Relaxed crystal structures

Lu3AgN (Pm-3m), relaxed in r2SCAN:
{"group": "Pm-3m", "cell": {"a": 4.639}, "sites": [["Ag", "1a", 0, 0, 0], ["N", "1b", 0.5, 0.5, 0.5], ["Lu", "3c", 0, 0.5, 0.5]]}

Y3HgN (Pm-3m), relaxed in r2SCAN:
{"group": "Pm-3m", "cell": {"a": 4.789}, "sites": [["Hg", "1a", 0, 0, 0], ["N", "1b", 0.5, 0.5, 0.5], ["Y", "3c", 0, 0.5, 0.5]]}

Lu3AuO (Pm-3m), relaxed in r2SCAN:
{"group": "Pm-3m", "cell": {"a": 4.566}, "sites": [["Au", "1a", 0, 0, 0], ["O", "1b", 0.5, 0.5, 0.5], ["Lu", "3c", 0, 0.5, 0.5]]}
